Relaxed surfaces of V4O7 (P-1)

Miller indices refer to the conventional cell with roughly a = 5.5 Å, b = 6.8 Å, c = 7.0 Å, alpha = 64.0°, beta = 70.7°, gamma = 75.5°. A slab's termination, or an adsorbate's site, needn't be the most stable one. Unless it was free, the lattice is the bulk crystal's, which may come from another functional.

A (120) slab with OH added as an adsorbate (1 H, 43 O and 24 V atoms, net moment 35 μB), relaxed in r2SCAN+U with the first 21 atoms held:
68
Lattice="6.9662 0 0 0.4381 11.5991 0 0 0 22.7624" pbc="T T F"
O 5.872 0.72 6.182
O 0.51 9.623 6.309
O 5.764 5.264 6.371
O 1.184 6.816 6.68
O 2.262 4.187 6.755
O 7.031 3.027 6.938
O 1.424 0.534 6.983
V 0.392 5.008 6.976
O 3.634 1.692 7.124
V 7.11 11.053 7.16
V 5.458 2.079 7.32
V 4.001 4.939 7.286
V 1.834 2.371 7.371
V 1.154 8.274 7.515
O 2.833 9.321 7.517
V 3.535 11.318 7.511
V 4.554 8.405 7.685
O 5.261 10.334 7.716
O 3.88 6.664 8.016
O 6.364 7.977 8.349
O 4.867 3.681 8.368
O 6.033 1.062 8.723
O 0.49 5.17 8.802
O 0.755 10.091 8.886
O 1.803 2.473 9.081
O 1.82 7.685 9.418
O 3.131 11.325 9.355
V 5.969 9.645 9.628
O 4.189 8.687 9.659
V 2.412 9.568 9.771
O 3.05 4.947 9.927
V 6.995 6.778 9.89
V 3.58 6.771 10.09
V 1.355 4.095 10.226
V 4.833 4.069 10.244
O 5.294 5.972 10.202
V 2.417 1.201 10.533
V 5.975 1.243 10.561
O 4.204 2.116 10.582
O 6.618 3.148 10.806
O 5.654 11.124 10.799
O 6.613 8.375 11.037
O 0.624 0.719 11.268
O 0.84 5.679 11.408
O 2.257 9.754 11.458
O 2.009 2.869 11.789
O 3.489 7.036 11.855
O 4.453 4.209 12.294
O 3.093 0.509 12.438
V 3.803 2.394 12.523
O 5.546 1.531 12.662
V 0.273 2.623 12.696
V 5.263 11.115 12.675
V 6.447 8.484 12.762
O 4.737 9.241 12.945
V 2.895 8.658 13.029
V 0.816 5.929 13.12
V 1.685 11.353 13.066
O 6.939 10.33 13.196
V 4.235 5.668 13.264
O 5.929 6.693 13.274
O 1.164 7.787 13.303
O 0.225 4.046 13.544
O 2.46 5.624 13.846
O 0.91 1.238 13.852
O 2.481 10.134 14.067
O 4.681 5.209 14.968
H 3.879 4.961 15.446

A (120) slab with OH added as an adsorbate (1 H, 43 O and 24 V atoms, net moment 35 μB), relaxed in r2SCAN+U with the first 21 atoms held:
68
Lattice="6.9662 0 0 0.4381 11.5991 0 0 0 22.7624" pbc="T T F"
O 5.872 0.72 6.182
O 0.51 9.623 6.309
O 5.764 5.264 6.371
O 1.184 6.816 6.68
O 2.262 4.187 6.755
O 7.031 3.027 6.938
O 1.424 0.534 6.983
V 0.392 5.008 6.976
O 3.634 1.692 7.124
V 7.11 11.053 7.16
V 5.458 2.079 7.32
V 4.001 4.939 7.286
V 1.834 2.371 7.371
V 1.154 8.274 7.515
O 2.833 9.321 7.517
V 3.535 11.318 7.511
V 4.554 8.405 7.685
O 5.261 10.334 7.716
O 3.88 6.664 8.016
O 6.364 7.977 8.349
O 4.867 3.681 8.368
O 6.032 1.061 8.723
O 0.49 5.168 8.8
O 0.754 10.09 8.886
O 1.803 2.473 9.081
O 1.821 7.684 9.416
O 3.129 11.326 9.356
V 5.969 9.646 9.628
O 4.189 8.687 9.659
V 2.412 9.568 9.77
O 3.05 4.948 9.933
V 6.994 6.78 9.889
V 3.58 6.773 10.091
V 1.353 4.097 10.226
V 4.831 4.068 10.246
O 5.291 5.974 10.197
V 2.416 1.201 10.531
V 5.973 1.242 10.561
O 4.202 2.117 10.579
O 6.615 3.148 10.804
O 5.651 11.124 10.798
O 6.615 8.379 11.036
O 0.623 0.718 11.267
O 0.832 5.68 11.397
O 2.258 9.754 11.456
O 2.006 2.873 11.791
O 3.488 7.037 11.86
O 4.46 4.209 12.311
O 3.091 0.51 12.434
V 3.797 2.397 12.52
O 5.544 1.531 12.661
V 0.266 2.63 12.694
V 5.264 11.117 12.676
V 6.45 8.485 12.76
O 4.74 9.245 12.944
V 2.895 8.671 13.033
V 0.807 5.929 13.114
V 1.683 11.365 13.067
O 6.943 10.336 13.196
V 4.218 5.687 13.258
O 5.929 6.697 13.258
O 1.168 7.784 13.299
O 0.204 4.046 13.548
O 2.439 5.591 13.829
O 0.915 1.249 13.854
O 2.482 10.143 14.069
O 4.635 5.357 14.998
H 3.833 5.107 15.474

A (120) slab with O added as an adsorbate (43 O and 24 V atoms, net moment 34 μB), relaxed in r2SCAN+U with the first 21 atoms held:
67
Lattice="6.9662 0 0 0.4381 11.5991 0 0 0 22.7624" pbc="T T F"
O 5.872 0.72 6.182
O 0.51 9.623 6.309
O 5.764 5.264 6.371
O 1.184 6.816 6.68
O 2.262 4.187 6.755
O 7.031 3.027 6.938
O 1.424 0.534 6.983
V 0.392 5.008 6.976
O 3.634 1.692 7.124
V 7.11 11.053 7.16
V 5.458 2.079 7.32
V 4.001 4.939 7.286
V 1.834 2.371 7.371
V 1.154 8.274 7.515
O 2.833 9.321 7.517
V 3.535 11.318 7.511
V 4.554 8.405 7.685
O 5.261 10.334 7.716
O 3.88 6.664 8.016
O 6.364 7.977 8.349
O 4.867 3.681 8.368
O 6.03 1.066 8.727
O 0.493 5.173 8.814
O 0.753 10.095 8.896
O 1.801 2.465 9.084
O 1.784 7.701 9.389
O 3.128 11.318 9.36
O 4.191 8.709 9.631
V 5.964 9.645 9.633
V 2.406 9.567 9.78
O 3.038 4.918 9.899
V 6.986 6.771 9.889
V 3.574 6.755 10.011
V 1.357 4.082 10.231
O 5.301 5.952 10.224
V 4.826 4.063 10.257
V 2.427 1.196 10.54
V 5.993 1.246 10.579
O 4.212 2.108 10.591
O 6.628 3.149 10.84
O 5.651 11.116 10.816
O 6.568 8.351 11.081
O 0.631 0.706 11.251
O 0.867 5.693 11.472
O 2.231 9.763 11.48
O 3.331 7.19 11.64
O 2.022 2.853 11.794
O 4.437 4.196 12.315
O 3.097 0.493 12.452
V 3.824 2.371 12.541
O 5.563 1.518 12.669
V 0.321 2.599 12.741
V 5.243 11.094 12.678
V 6.378 8.46 12.797
V 2.86 8.503 12.964
O 4.675 9.201 12.998
V 1.716 11.242 13.06
V 0.866 5.917 13.153
O 6.895 10.27 13.199
O 5.883 6.555 13.398
O 1.069 7.771 13.421
O 0.388 4.06 13.598
V 4.405 5.409 13.617
O 0.901 1.199 13.818
O 2.733 5.928 13.806
O 2.46 10.078 14.057
O 4.696 4.547 14.91

A (120) slab with O2H added as an adsorbate (1 H, 44 O and 24 V atoms, net moment 35 μB), relaxed in r2SCAN+U with the first 21 atoms held:
69
Lattice="6.9662 0 0 0.4381 11.5991 0 0 0 22.7624" pbc="T T F"
O 5.872 0.72 6.182
O 0.51 9.623 6.309
O 5.764 5.264 6.371
O 1.184 6.816 6.68
O 2.262 4.187 6.755
O 7.031 3.027 6.938
O 1.424 0.534 6.983
V 0.392 5.008 6.976
O 3.634 1.692 7.124
V 7.11 11.053 7.16
V 5.458 2.079 7.32
V 4.001 4.939 7.286
V 1.834 2.371 7.371
V 1.154 8.274 7.515
O 2.833 9.321 7.517
V 3.535 11.318 7.511
V 4.554 8.405 7.685
O 5.261 10.334 7.716
O 3.88 6.664 8.016
O 6.364 7.977 8.349
O 4.867 3.681 8.368
O 6.038 1.058 8.721
O 0.491 5.172 8.81
O 0.753 10.089 8.889
O 1.806 2.47 9.083
O 1.809 7.688 9.418
O 3.126 11.325 9.359
V 5.964 9.648 9.63
O 4.189 8.695 9.654
V 2.409 9.57 9.772
O 3.043 4.946 9.912
V 6.988 6.779 9.881
V 3.579 6.771 10.083
V 1.36 4.092 10.221
O 5.299 5.974 10.202
V 4.831 4.074 10.254
V 2.426 1.202 10.542
V 5.975 1.248 10.562
O 4.21 2.107 10.578
O 6.626 3.149 10.815
O 5.651 11.125 10.803
O 6.591 8.365 11.059
O 0.623 0.721 11.271
O 0.842 5.691 11.436
O 2.237 9.755 11.462
O 2.01 2.868 11.786
O 3.464 7.071 11.808
O 4.445 4.202 12.241
O 3.088 0.507 12.448
V 3.821 2.43 12.528
O 5.554 1.533 12.663
V 0.285 2.618 12.699
V 5.248 11.124 12.673
V 6.412 8.492 12.775
V 2.871 8.623 13.009
O 4.709 9.244 12.955
V 0.78 5.924 13.118
V 1.692 11.338 13.061
O 6.919 10.312 13.192
O 5.884 6.643 13.349
O 1.108 7.767 13.349
V 4.241 5.627 13.386
O 0.287 4.054 13.558
O 0.904 1.228 13.849
O 2.543 5.703 13.843
O 2.459 10.11 14.061
O 4.743 4.543 14.779
O 4.558 5.5 15.843
H 3.637 5.322 16.099

A (120) slab with O2H added as an adsorbate (1 H, 44 O and 24 V atoms, net moment 35 μB), relaxed in r2SCAN+U with the first 21 atoms held:
69
Lattice="6.9662 0 0 0.4381 11.5991 0 0 0 22.7624" pbc="T T F"
O 5.872 0.72 6.182
O 0.51 9.623 6.309
O 5.764 5.264 6.371
O 1.184 6.816 6.68
O 2.262 4.187 6.755
O 7.031 3.027 6.938
O 1.424 0.534 6.983
V 0.392 5.008 6.976
O 3.634 1.692 7.124
V 7.11 11.053 7.16
V 5.458 2.079 7.32
V 4.001 4.939 7.286
V 1.834 2.371 7.371
V 1.154 8.274 7.515
O 2.833 9.321 7.517
V 3.535 11.318 7.511
V 4.554 8.405 7.685
O 5.261 10.334 7.716
O 3.88 6.664 8.016
O 6.364 7.977 8.349
O 4.867 3.681 8.368
O 6.035 1.06 8.724
O 0.493 5.17 8.805
O 0.754 10.089 8.887
O 1.806 2.466 9.082
O 1.812 7.687 9.417
O 3.128 11.325 9.359
V 5.967 9.646 9.629
O 4.19 8.692 9.657
V 2.411 9.568 9.772
O 3.042 4.945 9.922
V 6.988 6.778 9.875
V 3.578 6.77 10.092
V 1.359 4.087 10.216
O 5.298 5.975 10.196
V 4.83 4.076 10.265
V 2.424 1.2 10.542
V 5.973 1.247 10.559
O 4.207 2.11 10.577
O 6.627 3.144 10.811
O 5.655 11.122 10.8
O 6.608 8.37 11.049
O 0.625 0.723 11.278
O 0.836 5.682 11.414
O 2.241 9.75 11.46
O 2.008 2.87 11.789
O 3.465 7.055 11.823
O 4.464 4.203 12.27
O 3.089 0.503 12.442
V 3.814 2.431 12.522
O 5.55 1.529 12.663
V 0.279 2.612 12.696
V 5.253 11.122 12.673
V 6.428 8.489 12.766
O 4.722 9.241 12.945
V 2.884 8.629 13.012
V 0.764 5.907 13.095
V 1.693 11.341 13.062
O 6.929 10.314 13.191
O 5.891 6.654 13.289
O 1.123 7.747 13.349
V 4.226 5.646 13.411
O 0.245 4.048 13.557
O 2.514 5.61 13.8
O 0.909 1.229 13.853
O 2.468 10.109 14.061
O 4.785 4.801 14.946
O 4.469 6.018 15.673
H 3.582 5.812 16.013

A (120) slab with O2H added as an adsorbate (1 H, 44 O and 24 V atoms, net moment 35 μB), relaxed in r2SCAN+U with the first 21 atoms held:
69
Lattice="6.9662 0 0 0.4381 11.5991 0 0 0 22.7624" pbc="T T F"
O 5.872 0.72 6.182
O 0.51 9.623 6.309
O 5.764 5.264 6.371
O 1.184 6.816 6.68
O 2.262 4.187 6.755
O 7.031 3.027 6.938
O 1.424 0.534 6.983
V 0.392 5.008 6.976
O 3.634 1.692 7.124
V 7.11 11.053 7.16
V 5.458 2.079 7.32
V 4.001 4.939 7.286
V 1.834 2.371 7.371
V 1.154 8.274 7.515
O 2.833 9.321 7.517
V 3.535 11.318 7.511
V 4.554 8.405 7.685
O 5.261 10.334 7.716
O 3.88 6.664 8.016
O 6.364 7.977 8.349
O 4.867 3.681 8.368
O 6.026 1.055 8.732
O 0.496 5.168 8.797
O 0.776 10.11 8.89
O 1.794 2.447 9.081
O 1.747 7.726 9.413
O 3.125 11.333 9.364
V 5.964 9.645 9.641
O 4.187 8.746 9.651
V 2.418 9.572 9.676
O 3.035 4.897 9.924
V 6.968 6.76 9.889
V 3.554 6.778 10.034
V 1.377 4.083 10.205
V 4.833 4.089 10.282
O 5.329 5.945 10.261
V 2.419 1.208 10.557
V 5.968 1.258 10.562
O 4.204 2.111 10.586
O 6.638 3.124 10.826
O 5.664 11.108 10.828
O 6.586 8.379 11.083
O 0.631 0.697 11.28
O 0.883 5.686 11.413
O 2.331 9.711 11.469
O 2.008 2.857 11.804
O 3.514 7.068 11.994
O 4.463 4.215 12.296
O 3.1 0.499 12.456
V 3.815 2.454 12.534
O 5.55 1.522 12.662
V 0.276 2.612 12.7
V 5.261 11.124 12.694
V 6.485 8.478 12.799
V 2.935 8.655 12.861
V 1.702 11.353 13.05
V 0.808 5.896 13.093
O 4.717 9.197 13.053
O 6.932 10.318 13.215
O 6.009 6.687 13.321
O 1.269 7.769 13.3
V 4.187 5.695 13.416
O 0.227 4.05 13.545
O 0.914 1.219 13.864
O 2.5 5.515 13.861
O 2.491 10.081 13.987
O 4.875 4.932 14.968
O 4.476 6.194 15.568
H 3.608 5.958 15.938

A (120) slab with O2H added as an adsorbate (1 H, 44 O and 24 V atoms, net moment 35 μB), relaxed in r2SCAN+U with the first 21 atoms held:
69
Lattice="6.9662 0 0 0.4381 11.5991 0 0 0 22.7624" pbc="T T F"
O 5.872 0.72 6.182
O 0.51 9.623 6.309
O 5.764 5.264 6.371
O 1.184 6.816 6.68
O 2.262 4.187 6.755
O 7.031 3.027 6.938
O 1.424 0.534 6.983
V 0.392 5.008 6.976
O 3.634 1.692 7.124
V 7.11 11.053 7.16
V 5.458 2.079 7.32
V 4.001 4.939 7.286
V 1.834 2.371 7.371
V 1.154 8.274 7.515
O 2.833 9.321 7.517
V 3.535 11.318 7.511
V 4.554 8.405 7.685
O 5.261 10.334 7.716
O 3.88 6.664 8.016
O 6.364 7.977 8.349
O 4.867 3.681 8.368
O 6.036 1.058 8.722
O 0.493 5.171 8.806
O 0.754 10.089 8.888
O 1.806 2.467 9.082
O 1.811 7.687 9.416
O 3.127 11.324 9.359
V 5.967 9.647 9.628
O 4.19 8.693 9.655
V 2.41 9.568 9.771
O 3.043 4.944 9.92
V 6.987 6.778 9.877
V 3.578 6.769 10.086
V 1.359 4.088 10.217
O 5.298 5.974 10.198
V 4.83 4.074 10.262
V 2.426 1.2 10.541
V 5.976 1.246 10.561
O 4.209 2.109 10.577
O 6.627 3.146 10.811
O 5.653 11.123 10.801
O 6.604 8.369 11.051
O 0.624 0.72 11.271
O 0.839 5.683 11.42
O 2.241 9.752 11.46
O 2.007 2.869 11.789
O 3.461 7.063 11.815
O 4.459 4.202 12.267
O 3.089 0.504 12.442
V 3.815 2.429 12.523
O 5.552 1.531 12.662
V 0.279 2.616 12.698
V 5.252 11.122 12.672
V 6.424 8.489 12.768
O 4.717 9.24 12.947
V 2.881 8.626 13.008
V 0.77 5.912 13.102
V 1.694 11.338 13.059
O 6.926 10.314 13.192
O 5.893 6.653 13.3
O 1.121 7.753 13.35
V 4.234 5.642 13.406
O 0.252 4.051 13.559
O 0.906 1.228 13.846
O 2.523 5.629 13.809
O 2.467 10.108 14.058
O 4.78 4.758 14.917
O 4.481 5.932 15.712
H 3.582 5.724 16.018

A (120) slab with OH added as an adsorbate (1 H, 43 O and 24 V atoms, net moment 35 μB), relaxed in r2SCAN+U with the first 21 atoms held:
68
Lattice="6.9662 0 0 0.4381 11.5991 0 0 0 22.7624" pbc="T T F"
O 5.872 0.72 6.182
O 0.51 9.623 6.309
O 5.764 5.264 6.371
O 1.184 6.816 6.68
O 2.262 4.187 6.755
O 7.031 3.027 6.938
O 1.424 0.534 6.983
V 0.392 5.008 6.976
O 3.634 1.692 7.124
V 7.11 11.053 7.16
V 5.458 2.079 7.32
V 4.001 4.939 7.286
V 1.834 2.371 7.371
V 1.154 8.274 7.515
O 2.833 9.321 7.517
V 3.535 11.318 7.511
V 4.554 8.405 7.685
O 5.261 10.334 7.716
O 3.88 6.664 8.016
O 6.364 7.977 8.349
O 4.867 3.681 8.368
O 6.047 1.039 8.704
O 0.432 5.215 8.81
O 0.759 10.088 8.884
O 1.798 2.514 9.085
O 3.123 11.328 9.35
O 1.792 7.684 9.401
O 4.187 8.689 9.628
V 5.981 9.624 9.625
V 2.411 9.578 9.77
O 3.047 4.948 9.859
V 3.522 6.75 9.937
V 7.003 6.748 9.958
V 4.846 4.014 10.256
V 1.33 4.127 10.322
V 2.407 1.204 10.529
V 5.97 1.207 10.544
O 5.254 5.983 10.482
O 4.209 2.067 10.55
O 6.626 3.106 10.773
O 5.658 11.097 10.788
O 6.65 8.372 11.051
O 0.619 0.706 11.278
O 0.881 5.619 11.515
O 2.247 9.786 11.453
O 3.341 7.212 11.67
O 2.012 2.826 11.812
O 4.488 4.09 12.213
O 3.085 0.462 12.419
V 3.807 2.371 12.513
V 4.419 5.918 12.56
O 5.551 1.479 12.652
V 0.265 2.576 12.67
V 5.267 11.098 12.672
V 6.494 8.475 12.779
O 4.765 9.226 12.91
V 2.91 8.71 13.009
V 1.692 11.361 13.072
O 6.961 10.321 13.207
O 5.912 6.749 13.301
O 1.224 7.724 13.278
V 1.073 5.88 13.409
O 0.208 4.026 13.466
O 2.699 5.606 13.634
O 0.923 1.227 13.874
O 2.493 10.128 14.087
O 0.633 5.862 15.155
H 6.649 5.83 15.311

A (120) slab with OH added as an adsorbate (1 H, 43 O and 24 V atoms, net moment 35 μB), relaxed in r2SCAN+U with the first 21 atoms held:
68
Lattice="6.9662 0 0 0.4381 11.5991 0 0 0 22.7624" pbc="T T F"
O 5.872 0.72 6.182
O 0.51 9.623 6.309
O 5.764 5.264 6.371
O 1.184 6.816 6.68
O 2.262 4.187 6.755
O 7.031 3.027 6.938
O 1.424 0.534 6.983
V 0.392 5.008 6.976
O 3.634 1.692 7.124
V 7.11 11.053 7.16
V 5.458 2.079 7.32
V 4.001 4.939 7.286
V 1.834 2.371 7.371
V 1.154 8.274 7.515
O 2.833 9.321 7.517
V 3.535 11.318 7.511
V 4.554 8.405 7.685
O 5.261 10.334 7.716
O 3.88 6.664 8.016
O 6.364 7.977 8.349
O 4.867 3.681 8.368
O 6.039 1.041 8.707
O 0.474 5.207 8.803
O 0.76 10.087 8.886
O 1.789 2.513 9.089
O 1.81 7.681 9.404
O 3.118 11.324 9.353
O 4.188 8.687 9.638
V 5.973 9.639 9.616
V 2.41 9.566 9.779
O 3.037 4.941 9.879
V 7.02 6.748 9.933
V 3.572 6.744 9.958
V 4.829 4.037 10.25
V 1.333 4.115 10.326
O 5.282 5.957 10.299
V 2.394 1.199 10.523
V 5.955 1.203 10.548
O 4.196 2.087 10.566
O 6.612 3.114 10.796
O 5.635 11.105 10.782
O 6.634 8.378 11.026
O 0.607 0.697 11.265
O 2.253 9.745 11.466
O 0.879 5.606 11.561
O 3.415 7.122 11.721
O 2.003 2.829 11.83
O 4.421 4.161 12.241
O 3.067 0.478 12.406
V 3.788 2.367 12.511
O 5.518 1.464 12.668
V 0.251 2.548 12.681
V 6.457 8.534 12.738
V 5.215 11.103 12.689
V 4.255 5.849 12.894
O 4.728 9.247 12.918
V 2.877 8.603 13.035
V 1.696 11.317 13.063
O 5.888 6.717 13.226
O 6.939 10.327 13.184
O 1.125 7.798 13.327
V 0.707 5.973 13.395
O 7.083 3.949 13.533
O 0.914 1.192 13.864
O 3.028 6.053 13.973
O 2.496 10.105 14.068
O 0.657 5.77 15.175
H 0.542 4.891 15.549

A (120) slab with OH added as an adsorbate (1 H, 43 O and 24 V atoms, net moment 35 μB), relaxed in r2SCAN+U with the first 21 atoms held:
68
Lattice="6.9662 0 0 0.4381 11.5991 0 0 0 22.7624" pbc="T T F"
O 5.872 0.72 6.182
O 0.51 9.623 6.309
O 5.764 5.264 6.371
O 1.184 6.816 6.68
O 2.262 4.187 6.755
O 7.031 3.027 6.938
O 1.424 0.534 6.983
V 0.392 5.008 6.976
O 3.634 1.692 7.124
V 7.11 11.053 7.16
V 5.458 2.079 7.32
V 4.001 4.939 7.286
V 1.834 2.371 7.371
V 1.154 8.274 7.515
O 2.833 9.321 7.517
V 3.535 11.318 7.511
V 4.554 8.405 7.685
O 5.261 10.334 7.716
O 3.88 6.664 8.016
O 6.364 7.977 8.349
O 4.867 3.681 8.368
O 6.09 1 8.63
O 0.47 5.205 8.799
O 0.775 10.069 8.884
O 1.77 2.472 9.127
O 1.811 7.678 9.413
O 3.142 11.354 9.366
O 4.184 8.68 9.638
V 5.98 9.626 9.628
V 2.416 9.566 9.766
O 3.01 4.949 9.883
V 3.56 6.745 9.95
V 7.007 6.744 9.939
V 4.793 4.05 10.25
V 1.3 4.13 10.348
O 5.268 5.958 10.266
V 2.335 1.208 10.518
V 5.888 1.25 10.502
O 4.026 2.113 10.536
O 6.575 3.123 10.81
O 5.654 11.074 10.803
O 6.623 8.36 11.047
O 0.776 0.644 11.171
O 2.271 9.727 11.458
O 0.844 5.602 11.552
O 3.426 7.117 11.751
O 1.964 2.852 11.85
O 4.436 4.162 12.224
O 3.078 0.489 12.362
V 3.763 2.39 12.494
O 5.524 1.497 12.609
V 5.263 11.106 12.649
V 0.215 2.59 12.696
V 6.449 8.493 12.763
V 4.222 5.853 12.887
O 4.738 9.231 12.947
V 2.888 8.655 13.031
V 1.699 11.327 13.023
O 6.948 10.314 13.174
O 5.842 6.688 13.253
O 1.151 7.775 13.336
V 0.796 5.943 13.441
O 7.077 3.955 13.605
O 0.889 1.193 13.817
O 2.828 5.731 13.834
O 2.5 10.137 14.06
O 0.569 5.832 15.217
H 0.352 4.969 15.583

A (120) slab with OH added as an adsorbate (1 H, 43 O and 24 V atoms, net moment 35 μB), relaxed in r2SCAN+U with the first 21 atoms held:
68
Lattice="6.9662 0 0 0.4381 11.5991 0 0 0 22.7624" pbc="T T F"
O 5.872 0.72 6.182
O 0.51 9.623 6.309
O 5.764 5.264 6.371
O 1.184 6.816 6.68
O 2.262 4.187 6.755
O 7.031 3.027 6.938
O 1.424 0.534 6.983
V 0.392 5.008 6.976
O 3.634 1.692 7.124
V 7.11 11.053 7.16
V 5.458 2.079 7.32
V 4.001 4.939 7.286
V 1.834 2.371 7.371
V 1.154 8.274 7.515
O 2.833 9.321 7.517
V 3.535 11.318 7.511
V 4.554 8.405 7.685
O 5.261 10.334 7.716
O 3.88 6.664 8.016
O 6.364 7.977 8.349
O 4.867 3.681 8.368
O 6.041 1.039 8.706
O 0.477 5.208 8.798
O 0.76 10.083 8.887
O 1.791 2.513 9.088
O 1.813 7.679 9.405
O 3.12 11.323 9.352
O 4.188 8.684 9.639
V 5.976 9.631 9.62
V 2.412 9.565 9.774
O 3.038 4.944 9.888
V 3.57 6.739 9.95
V 7.014 6.745 9.939
V 4.835 4.036 10.248
V 1.327 4.122 10.328
O 5.278 5.959 10.275
V 2.399 1.2 10.525
V 5.958 1.205 10.547
O 4.199 2.084 10.561
O 6.616 3.108 10.791
O 5.638 11.102 10.782
O 6.624 8.368 11.041
O 0.61 0.697 11.265
O 0.856 5.601 11.543
O 2.25 9.755 11.46
O 3.421 7.129 11.741
O 2.006 2.827 11.823
O 4.464 4.153 12.225
O 3.07 0.476 12.415
V 3.795 2.384 12.507
O 5.528 1.47 12.659
V 0.256 2.552 12.681
V 5.231 11.101 12.679
V 6.448 8.493 12.757
V 4.223 5.853 12.864
O 4.731 9.241 12.933
V 2.871 8.664 13.035
V 1.685 11.334 13.057
O 5.833 6.688 13.235
O 6.944 10.308 13.17
O 1.145 7.769 13.321
V 0.81 5.93 13.421
O 0.173 3.937 13.56
O 2.825 5.718 13.811
O 0.905 1.188 13.871
O 2.48 10.116 14.084
O 0.552 5.825 15.195
H 0.299 4.976 15.571

A (120) slab with OH added as an adsorbate (1 H, 43 O and 24 V atoms, net moment 35 μB), relaxed in r2SCAN+U with the first 21 atoms held:
68
Lattice="6.9662 0 0 0.4381 11.5991 0 0 0 22.7624" pbc="T T F"
O 5.872 0.72 6.182
O 0.51 9.623 6.309
O 5.764 5.264 6.371
O 1.184 6.816 6.68
O 2.262 4.187 6.755
O 7.031 3.027 6.938
O 1.424 0.534 6.983
V 0.392 5.008 6.976
O 3.634 1.692 7.124
V 7.11 11.053 7.16
V 5.458 2.079 7.32
V 4.001 4.939 7.286
V 1.834 2.371 7.371
V 1.154 8.274 7.515
O 2.833 9.321 7.517
V 3.535 11.318 7.511
V 4.554 8.405 7.685
O 5.261 10.334 7.716
O 3.88 6.664 8.016
O 6.364 7.977 8.349
O 4.867 3.681 8.368
O 6.044 1.047 8.706
O 0.507 5.166 8.838
O 0.756 10.107 8.885
O 1.783 2.524 9.082
O 1.787 7.718 9.408
O 3.123 11.35 9.353
O 4.189 8.744 9.644
V 5.971 9.647 9.625
V 2.407 9.595 9.776
V 3.548 6.811 9.95
O 2.979 4.812 9.982
V 6.992 6.769 9.974
O 5.289 5.952 10.247
V 4.875 4.064 10.251
V 1.368 4.202 10.315
V 2.425 1.236 10.515
V 5.989 1.225 10.54
O 4.236 2.112 10.559
O 6.685 3.146 10.761
O 5.666 11.13 10.791
O 6.604 8.398 11.069
O 0.641 0.732 11.258
O 0.85 5.618 11.48
O 2.261 9.774 11.471
O 2.022 2.892 11.786
O 3.455 7.128 11.865
O 4.521 4.172 12.236
O 3.098 0.519 12.416
V 3.827 2.416 12.5
O 5.561 1.514 12.648
V 0.289 2.587 12.67
V 5.264 11.132 12.681
V 6.45 8.502 12.784
V 4.213 5.852 12.907
V 2.898 8.673 13.042
O 4.749 9.276 12.98
V 1.709 11.349 13.053
O 6.96 10.331 13.184
O 5.85 6.693 13.266
O 1.164 7.758 13.338
V 0.826 5.937 13.497
O 0.208 3.97 13.56
O 0.929 1.227 13.848
O 2.778 5.613 13.827
O 2.486 10.149 14.086
O 0.528 5.843 15.253
H 0.363 4.966 15.615

A (120) slab (42 O and 24 V atoms, net moment 36 μB), relaxed in r2SCAN+U with the first 21 atoms held:
66
Lattice="6.9662 0 0 0.4381 11.5991 0 0 0 22.7624" pbc="T T F"
O 5.872 0.72 6.182
O 0.51 9.623 6.309
O 5.764 5.264 6.371
O 1.184 6.816 6.68
O 2.262 4.187 6.755
O 7.031 3.027 6.938
O 1.424 0.534 6.983
V 0.392 5.008 6.976
O 3.634 1.692 7.124
V 7.11 11.053 7.16
V 5.458 2.079 7.32
V 4.001 4.939 7.286
V 1.834 2.371 7.371
V 1.154 8.274 7.515
O 2.833 9.321 7.517
V 3.535 11.318 7.511
V 4.554 8.405 7.685
O 5.261 10.334 7.716
O 3.88 6.664 8.016
O 6.364 7.977 8.349
O 4.867 3.681 8.368
O 6.042 1.06 8.715
O 0.504 5.145 8.816
O 0.752 10.108 8.889
O 1.782 2.511 9.089
O 1.788 7.724 9.404
O 3.124 11.352 9.356
V 5.968 9.652 9.643
O 4.189 8.744 9.65
V 2.405 9.597 9.783
V 6.984 6.782 9.942
O 2.983 4.805 9.963
V 3.55 6.809 9.967
V 1.379 4.167 10.247
O 5.288 5.961 10.223
V 4.875 4.073 10.256
V 2.439 1.23 10.532
V 6.001 1.237 10.56
O 4.239 2.124 10.571
O 6.687 3.169 10.783
O 5.667 11.14 10.805
O 6.595 8.397 11.099
O 0.646 0.735 11.26
O 0.86 5.653 11.351
O 2.258 9.774 11.476
O 2.016 2.906 11.789
O 3.436 7.099 11.901
O 4.517 4.194 12.245
O 3.105 0.536 12.428
V 3.833 2.435 12.509
O 5.574 1.543 12.656
V 0.296 2.639 12.708
V 5.265 11.134 12.694
V 6.452 8.503 12.817
V 4.22 5.855 13.001
V 2.883 8.663 13.049
O 4.739 9.278 13.004
V 1.713 11.359 13.064
V 0.888 5.892 13.239
O 6.953 10.344 13.204
O 5.85 6.677 13.36
O 1.151 7.786 13.412
O 0.262 4.028 13.634
O 0.926 1.26 13.843
O 2.809 5.634 13.954
O 2.49 10.176 14.087
